Relaxed structures from a DFT study of the Σ35 (513)[11-2] symmetric tilt grain boundary in rock-salt TiN

They can include metastable forms and reference structures, such as a clean host or a free molecule. Learned potentials proposed many of the starting structures, and made any amorphous part.

One form of the boundary (36 N and 36 Ti atoms), relaxed in r2SCAN:
72
Lattice="5.1833 0 0 -0.8639 5.1108 0 0 0 26.9076" pbc="T T T"
N 0.095 0.065 0.124
Ti 0.96 1.954 0.493
N 1.828 3.857 0.841
Ti 3.548 0.655 1.176
N 4.42 2.542 1.56
Ti 0.121 4.425 1.913
N 1.814 1.24 2.256
Ti 2.716 3.131 2.639
N 3.55 5.028 2.989
Ti 0.079 1.798 3.367
N 0.948 3.713 3.701
Ti 2.636 0.53 4.046
N 3.574 2.39 4.474
Ti 4.365 4.309 4.855
N 0.949 1.07 5.178
Ti 1.823 2.997 5.392
N 2.675 4.914 5.683
Ti 4.492 1.707 6.189
N 0.163 3.499 6.761
Ti 1.926 0.186 6.879
N 2.495 4.667 8.106
Ti 1.695 2.817 8.327
N 0.822 0.934 8.509
Ti 4.199 4.207 8.88
N 3.349 2.287 9.326
Ti 2.54 0.387 9.675
N 0.756 3.569 9.987
Ti -0.124 1.681 10.287
N 3.387 4.89 10.713
Ti 2.478 3.017 11.117
N 1.626 1.106 11.442
Ti -0.094 4.302 11.774
N 4.236 2.414 12.145
Ti 3.376 0.533 12.504
N 1.628 3.74 12.88
Ti 0.779 1.82 13.224
N 4.224 5.046 13.578
Ti 3.359 3.157 13.947
N 2.492 1.254 14.294
Ti 0.771 4.456 14.63
N -0.101 2.569 15.014
Ti 4.198 0.686 15.367
N 2.505 3.87 15.709
Ti 1.604 1.98 16.093
N 0.77 0.083 16.443
Ti 4.24 3.313 16.821
N 3.372 1.398 17.155
Ti 1.683 4.581 17.5
N 0.746 2.721 17.928
Ti -0.046 0.802 18.309
N 3.37 4.041 18.632
Ti 2.497 2.114 18.846
N 1.645 0.197 19.136
Ti -0.172 3.403 19.643
N 4.156 1.611 20.215
Ti 2.394 4.925 20.332
N 1.824 0.444 21.56
Ti 2.625 2.293 21.781
N 3.497 4.177 21.963
Ti 0.12 0.904 22.334
N 0.97 2.824 22.78
Ti 1.779 4.724 23.128
N 3.563 1.542 23.441
Ti 4.443 3.429 23.74
N 0.933 0.221 24.167
Ti 1.841 2.093 24.57
N 2.693 4.004 24.896
Ti 4.414 0.809 25.228
N 0.083 2.696 25.599
Ti 0.944 4.578 25.958
N 2.692 1.371 26.333
Ti 3.541 3.291 26.678

One form of the boundary (34 N and 34 Ti atoms), relaxed in r2SCAN:
68
Lattice="5.1833 0 0 -0.8639 5.1108 0 0 0 25.3306" pbc="T T T"
N 3.897 0.647 0.223
Ti -0.432 2.555 0.564
N 0.423 4.464 0.905
Ti 2.195 1.239 1.265
N 3.028 3.136 1.639
Ti 3.923 5.02 1.998
N 0.425 1.834 2.343
Ti 1.296 3.733 2.678
N 3.036 0.501 3.068
Ti 3.824 2.414 3.49
N -0.438 4.294 3.789
Ti 1.282 1.119 4.118
N 2.168 2.995 4.504
Ti 2.992 4.902 4.894
N 4.752 1.659 5.311
Ti 0.491 3.537 5.438
N 2.2 0.369 5.708
Ti 0.655 0.775 6.897
Ti 3.365 2.093 6.897
N 4.079 4.066 6.897
N 2.2 0.369 8.085
Ti 0.491 3.537 8.355
N 4.752 1.659 8.483
Ti 2.992 4.902 8.899
N 2.168 2.995 9.289
Ti 1.282 1.119 9.675
N -0.438 4.294 10.004
Ti 3.824 2.414 10.303
N 3.036 0.501 10.725
Ti 1.296 3.733 11.115
N 0.425 1.834 11.45
Ti 3.923 5.02 11.795
N 3.028 3.136 12.154
Ti 2.195 1.239 12.528
N 0.423 4.464 12.888
Ti -0.432 2.555 13.229
N 3.897 0.647 13.57
Ti 2.124 3.872 13.931
N 1.292 1.975 14.305
Ti 0.397 0.091 14.663
N 3.894 3.276 15.008
Ti 3.024 1.378 15.344
N 1.284 4.61 15.734
Ti 0.496 2.697 16.156
N 4.757 0.817 16.454
Ti 3.038 3.992 16.783
N 2.151 2.116 17.169
Ti 1.328 0.209 17.559
N -0.433 3.452 17.976
Ti 3.828 1.574 18.104
N 2.12 4.742 18.373
N 0.24 1.045 19.562
Ti 0.955 3.018 19.562
Ti 3.664 4.335 19.562
N 2.12 4.742 20.75
Ti 3.828 1.574 21.02
N -0.433 3.452 21.148
Ti 1.328 0.209 21.565
N 2.151 2.116 21.954
Ti 3.038 3.992 22.341
N 4.757 0.817 22.669
Ti 0.496 2.697 22.968
N 1.284 4.61 23.39
Ti 3.024 1.378 23.78
N 3.894 3.276 24.116
Ti 0.397 0.091 24.461
N 1.292 1.975 24.819
Ti 2.124 3.872 25.193

One form of the boundary (68 N and 68 Ti atoms), relaxed in r2SCAN:
136
Lattice="6.0472 -5.1108 0 4.3195 5.1108 0 0 0 25.6178" pbc="T T T"
N 3.784 0.672 0.17
N 8.982 0.665 0.189
Ti 5.502 -2.535 0.535
Ti 4.639 2.575 0.533
N 1.205 -0.643 0.905
N 6.367 -0.628 0.858
Ti 2.07 1.266 1.241
Ti 7.251 1.257 1.284
N 3.786 -1.947 1.601
N 2.929 3.147 1.604
Ti 4.673 -0.058 1.957
Ti 9.843 -0.088 1.954
N 6.372 -3.266 2.291
N 5.504 1.849 2.328
Ti 7.247 -1.35 2.618
Ti 2.093 -1.391 2.714
N 2.931 0.517 3.039
N 8.135 0.531 3.042
Ti 4.668 -2.665 3.409
Ti 3.772 2.392 3.49
N 5.521 -0.775 3.737
N 4.636 4.294 3.763
Ti 1.183 1.146 4.089
Ti 6.396 1.105 4.085
N 8.095 -2.072 4.33
N 2.951 -2.111 4.542
Ti 8.894 -0.186 4.785
Ti 3.739 -0.153 4.889
N 5.535 -3.449 5.244
N 4.667 1.654 5.274
Ti 6.467 -1.533 5.485
Ti 5.472 3.561 5.515
N 2.025 0.268 5.643
N 7.3 0.41 5.856
Ti 3.898 -2.762 6.221
N 4.835 -0.981 6.849
N 7.52 -2.327 6.875
Ti 5.671 0.86 6.859
Ti 6.751 -4.23 6.957
N 4.115 4.141 7.125
Ti 3.152 2.383 7.678
N 2.272 0.371 8.153
Ti 6.524 -1.704 8.405
Ti 5.817 3.538 8.421
N 4.888 1.643 8.643
N 5.715 -3.478 8.682
Ti 3.965 -0.264 9.001
Ti 9.296 -0.213 9.049
N 3.129 -2.135 9.434
N 8.325 -2.115 9.398
Ti 1.425 1.071 9.836
Ti 6.57 1.132 9.786
N 5.702 -0.828 10.116
N 4.847 4.287 10.116
Ti 4.793 -2.733 10.429
Ti 3.999 2.374 10.454
N 3.158 0.483 10.836
N 8.31 0.486 10.801
Ti 2.238 -1.383 11.222
Ti 7.434 -1.385 11.169
N 5.723 1.793 11.541
N 6.572 -3.291 11.574
Ti 4.862 -0.116 11.891
Ti 10.016 -0.081 11.902
N 3.976 -1.989 12.271
N 3.121 3.119 12.262
Ti 2.276 1.214 12.629
Ti 7.466 1.21 12.608
N 1.385 -0.665 12.998
N 6.583 -0.672 12.979
Ti 5.727 -2.575 13.342
Ti 4.865 2.535 13.344
N 3.999 0.628 13.667
N 9.162 0.643 13.714
Ti 3.116 -1.257 14.093
Ti 8.296 -1.266 14.05
N 7.438 -3.147 14.413
N 6.58 1.947 14.41
Ti 0.524 0.088 14.763
Ti 5.694 0.058 14.766
N 4.863 -1.849 15.137
N 3.995 3.266 15.1
Ti 3.12 1.35 15.427
Ti 8.274 1.391 15.523
N 7.435 -0.517 15.848
N 2.232 -0.531 15.851
Ti 5.699 2.665 16.218
Ti 6.595 -2.392 16.299
N 4.845 0.775 16.546
N 5.73 -4.294 16.572
Ti 3.971 -1.105 16.894
Ti 9.184 -1.146 16.898
N 2.271 2.072 17.139
N 7.415 2.111 17.351
Ti 1.473 0.186 17.594
Ti 6.627 0.153 17.698
N 5.7 -1.654 18.083
N 4.832 3.449 18.053
Ti 4.894 -3.561 18.324
Ti 3.9 1.533 18.293
N 8.341 -0.268 18.452
N 3.067 -0.41 18.665
Ti 6.469 2.762 19.03
Ti 4.696 -0.86 19.668
N 5.532 0.981 19.658
N 2.847 2.327 19.684
Ti 3.615 4.23 19.766
N 6.252 -4.141 19.934
Ti 7.214 -2.383 20.486
N 8.094 -0.371 20.962
Ti 4.549 -3.538 21.23
Ti 3.842 1.704 21.213
N 5.479 -1.643 21.452
N 4.652 3.478 21.491
Ti 6.402 0.264 21.81
Ti 1.07 0.213 21.858
N 2.041 2.115 22.207
N 7.237 2.135 22.243
Ti 3.797 -1.132 22.595
Ti 8.942 -1.071 22.645
N 5.519 -4.287 22.925
N 4.665 0.828 22.925
Ti 5.573 2.733 23.238
Ti 6.368 -2.374 23.263
N 2.057 -0.486 23.61
N 7.209 -0.483 23.645
Ti 2.932 1.385 23.978
Ti 8.128 1.383 24.031
N 4.644 -1.793 24.35
N 3.795 3.291 24.383
Ti 0.351 0.081 24.711
Ti 5.504 0.116 24.7
N 7.245 -3.119 25.071
N 6.39 1.989 25.08
Ti 2.901 -1.21 25.417
Ti 8.09 -1.214 25.437

One form of the boundary (34 N and 34 Ti atoms), relaxed in r2SCAN:
68
Lattice="5.1833 0 0 -0.8639 5.1108 0 0 0 25.6627" pbc="T T T"
N -0.123 1.301 0.168
Ti 0.744 3.204 0.491
N 1.596 5.11 0.858
Ti 3.375 1.888 1.265
N 4.201 3.786 1.596
Ti 0.746 0.564 1.936
N 1.598 2.464 2.305
Ti 2.418 4.382 2.65
N 4.195 1.165 3.002
Ti -0.157 3.066 3.479
N 0.748 4.925 3.778
Ti 2.513 1.689 4.163
N 3.304 3.636 4.395
Ti 5.077 0.516 4.645
N 0.818 2.251 5.242
Ti 1.738 4.006 5.504
N 3.33 0.883 5.806
Ti 4.488 0.116 7.207
Ti 2.06 1.582 7.231
N 2.769 3.481 7.285
N 0.179 4.806 7.967
Ti 4.435 2.946 8.477
N 3.566 1.026 8.691
Ti 1.746 4.241 9.057
N 0.995 2.335 9.371
Ti 0.138 0.51 9.823
N 3.591 3.644 10.131
Ti 2.685 1.746 10.415
N 0.989 4.967 10.857
Ti 0.142 3.076 11.241
N 4.433 1.184 11.565
Ti 2.731 4.375 11.934
N 1.854 2.49 12.284
Ti 1.011 0.59 12.612
N 4.442 3.81 12.999
Ti 3.576 1.906 13.323
N 2.723 0.001 13.689
Ti 0.944 3.223 14.097
N 0.119 1.325 14.427
Ti 3.573 4.547 14.768
N 2.722 2.647 15.136
Ti 1.902 0.729 15.481
N 0.124 3.946 15.834
Ti 4.477 2.045 16.31
N 3.571 0.186 16.61
Ti 1.806 3.422 16.995
N 1.015 1.475 17.226
Ti -0.758 4.595 17.477
N 3.502 2.86 18.073
Ti 2.581 1.105 18.335
N 0.99 4.228 18.637
Ti -0.169 4.995 20.039
N 1.551 1.629 20.116
Ti 2.26 3.529 20.063
N 4.141 0.305 20.799
Ti -0.115 2.165 21.308
N 0.753 4.085 21.522
Ti 2.574 0.87 21.888
N 3.325 2.775 22.202
Ti 4.181 4.601 22.654
N 0.728 1.467 22.962
Ti 1.635 3.365 23.247
N 3.331 0.144 23.688
Ti 4.177 2.035 24.072
N -0.113 3.926 24.396
Ti 1.588 0.736 24.765
N 2.466 2.621 25.115
Ti 3.308 4.52 25.443

One form of the boundary (68 N and 68 Ti atoms), relaxed in r2SCAN:
136
Lattice="10.3667 0 0 -0.8639 5.1108 0 0 0 25.6394" pbc="T T T"
N -0.216 1.278 0.025
N 4.967 1.278 0.025
Ti 0.681 3.181 0.371
Ti 5.831 3.164 0.379
N 1.528 5.089 0.721
N 6.674 5.066 0.735
Ti 8.43 1.842 1.08
Ti 3.297 1.862 1.13
N 9.28 3.761 1.424
N 4.114 3.765 1.49
Ti 0.666 0.553 1.749
Ti 5.849 0.528 1.844
N 1.536 2.447 2.152
N 6.672 2.431 2.196
Ti 2.331 4.372 2.529
Ti 7.525 4.311 2.56
N 9.276 1.117 2.825
N 4.13 1.143 2.943
Ti -0.206 3.047 3.164
Ti 4.917 3.084 3.389
N 0.674 4.928 3.562
N 5.814 4.9 3.715
Ti 7.531 1.641 3.98
Ti 2.365 1.745 4.008
N 8.418 3.581 4.247
N 3.214 3.651 4.324
Ti 10.225 0.398 4.454
Ti 4.891 0.514 4.662
N 0.739 2.287 4.981
N 5.893 2.261 5.123
Ti 6.852 4.078 5.45
Ti 1.76 4.045 5.644
N 3.201 0.85 5.687
N 8.496 0.915 5.707
Ti 9.384 2.713 5.768
Ti 9.816 0.158 7.102
Ti 2.192 1.49 7.226
N 2.769 3.406 7.184
N 8.064 3.47 7.163
Ti 7.284 1.522 7.42
N 5.461 4.816 7.748
N 0.307 4.843 7.889
Ti 4.459 3.07 8.208
Ti 9.793 2.953 8.416
N 3.646 1.096 8.546
N 8.85 1.026 8.623
Ti 7.099 4.197 8.89
Ti 1.933 4.3 8.862
N 6.246 2.344 9.155
N 1.106 2.372 9.308
Ti 5.349 0.529 9.481
Ti 0.226 0.491 9.707
N 3.698 3.698 9.928
N 8.844 3.672 10.045
Ti 2.763 1.816 10.342
Ti 7.957 1.756 10.311
N 1.104 5.002 10.718
N 6.24 4.987 10.674
Ti 5.417 3.084 11.027
Ti 0.234 3.108 11.121
N 4.546 1.209 11.38
N 9.712 1.206 11.446
Ti 2.865 4.418 11.74
Ti 7.998 4.398 11.79
N 1.96 2.533 12.149
N 7.106 2.511 12.135
Ti 1.113 0.626 12.5
Ti 6.263 0.609 12.491
N -0.648 3.833 12.845
N 4.535 3.833 12.845
Ti 3.672 1.947 13.199
Ti 8.822 1.93 13.19
N 7.975 0.022 13.541
N 2.829 0.045 13.555
Ti 6.205 3.249 13.95
Ti 1.073 3.268 13.9
N 0.223 1.35 14.244
N 5.389 1.346 14.31
Ti 8.837 4.558 14.569
Ti 3.654 4.583 14.663
N 2.831 2.68 15.016
N 7.966 2.664 14.972
Ti 7.172 0.739 15.348
Ti 1.978 0.8 15.379
N 0.226 3.994 15.645
N 5.373 3.968 15.762
Ti 9.709 2.064 15.983
Ti 4.586 2.027 16.209
N 8.829 0.183 16.382
N 3.689 0.211 16.535
Ti 7.138 3.366 16.828
Ti 1.972 3.469 16.8
N 1.084 1.53 17.066
N 6.289 1.46 17.144
Ti -0.722 4.713 17.274
Ti 4.612 4.597 17.482
N 8.764 2.824 17.801
N 3.61 2.85 17.942
Ti 2.651 1.033 18.27
Ti 7.743 1.066 18.464
N 1.006 4.196 18.527
N 6.302 4.261 18.506
Ti 0.119 2.397 18.588
Ti -0.313 4.953 19.922
N 1.438 1.641 19.983
N 6.734 1.705 20.003
Ti 7.311 3.621 20.046
Ti 2.219 3.589 20.24
N 4.041 0.294 20.567
N 9.196 0.268 20.709
Ti 5.044 2.041 21.028
Ti -0.29 2.158 21.236
N 5.857 4.015 21.366
N 0.652 4.085 21.443
Ti 7.57 0.811 21.682
Ti 2.404 0.914 21.71
N 3.257 2.767 21.975
N 8.397 2.738 22.128
Ti 4.154 4.582 22.301
Ti 9.277 4.62 22.526
N 5.804 1.413 22.747
N 0.658 1.439 22.865
Ti 1.546 3.355 23.13
Ti 6.74 3.295 23.161
N 3.263 0.124 23.494
N 8.398 0.109 23.537
Ti 4.086 2.027 23.846
Ti 9.269 2.003 23.941
N 4.957 3.902 24.2
N -0.209 3.905 24.266
Ti 1.505 0.713 24.61
Ti 6.637 0.693 24.56
N 2.397 2.6 24.955
N 7.543 2.578 24.969
Ti 3.24 4.502 25.311
Ti 8.39 4.485 25.319

The cleaved cell (36 N and 36 Ti atoms, net moment 1.3 μB), relaxed in r2SCAN:
72
Lattice="5.1833 0 0 -0.8639 5.1108 0 0 0 39.9076" pbc="T T F"
N 2.532 4.503 7.126
Ti 1.761 2.777 7.57
N 0.835 0.968 7.771
Ti 4.171 4.342 8.105
N 3.331 2.267 8.472
Ti 2.533 0.313 8.612
N 0.766 3.58 9.09
Ti -0.129 1.704 9.458
N 3.365 4.908 9.83
Ti 2.478 3.004 10.276
N 1.632 1.104 10.574
Ti -0.07 4.306 10.889
N 4.239 2.429 11.294
Ti 3.384 0.538 11.601
N 1.633 3.741 12.02
Ti 0.766 1.823 12.389
N 4.223 5.05 12.71
Ti 3.368 3.159 13.075
N 2.495 1.256 13.419
Ti 0.773 4.465 13.758
N -0.103 2.572 14.147
Ti 4.187 0.692 14.509
N 2.505 3.874 14.839
Ti 1.6 1.986 15.231
N 0.771 0.088 15.573
Ti 4.246 3.316 15.941
N 3.371 1.4 16.289
Ti 1.685 4.584 16.638
N 0.745 2.725 17.064
Ti -0.047 0.807 17.446
N 3.373 4.043 17.76
Ti 2.496 2.115 17.972
N 1.644 0.2 18.271
Ti -0.174 3.41 18.773
N 4.158 1.614 19.343
Ti 2.396 4.929 19.467
N 1.832 0.443 20.693
Ti 2.636 2.294 20.908
N 3.508 4.175 21.093
Ti 0.133 0.901 21.471
N 0.98 2.821 21.912
Ti 1.79 4.722 22.263
N 3.572 1.541 22.574
Ti 4.45 3.428 22.875
N 0.941 0.218 23.298
Ti 1.848 2.09 23.703
N 2.704 4.002 24.024
Ti 4.428 0.807 24.369
N 0.095 2.696 24.733
Ti 0.955 4.577 25.083
N 2.699 1.369 25.469
Ti 3.548 3.289 25.798
N 0.107 0.061 26.168
Ti 0.965 1.963 26.531
N 1.836 3.859 26.883
Ti 3.551 0.65 27.228
N 4.433 2.541 27.598
Ti 0.125 4.434 27.948
N 1.822 1.241 28.301
Ti 2.734 3.124 28.679
N 3.546 5.032 29.027
Ti 0.108 1.79 29.409
N 0.964 3.712 29.74
Ti 2.647 0.54 30.091
N 3.57 2.401 30.48
Ti 4.309 4.331 30.881
N 0.949 1.08 31.222
Ti 1.789 3.04 31.448
N 2.655 4.914 31.938
Ti 4.47 1.769 32.132
N 0.146 3.545 32.57
Ti 1.839 0.159 32.782
